Relaxed structures: Ge/Si on Si0.90625Ge0.09375(001)

Each layer is strained to the substrate's lattice, and an alloy is one quasirandom cell.

A superlattice of the two layers (Ge12Si12), relaxed in r2SCAN:
24
Lattice="3.8552 0 0 0 3.8552 0 0 0 33.638" pbc="T T T"
Ge 0 0 0.706
Ge 1.928 0 2.163
Ge 1.928 1.928 3.613
Ge 0 1.928 5.065
Ge 0 0 6.516
Ge 1.928 0 7.968
Ge 1.928 1.928 9.42
Ge 0 1.928 10.871
Ge 0 0 12.323
Ge 1.928 0 13.775
Ge 1.928 1.928 15.225
Ge 0 1.928 16.682
Si 0 0 18.078
Si 1.928 0 19.424
Si 1.928 1.928 20.777
Si 0 1.928 22.13
Si 0 0 23.483
Si 1.928 0 24.836
Si 1.928 1.928 26.189
Si 0 1.928 27.542
Si 0 0 28.895
Si 1.928 0 30.248
Si 1.928 1.928 31.602
Si 0 1.928 32.948
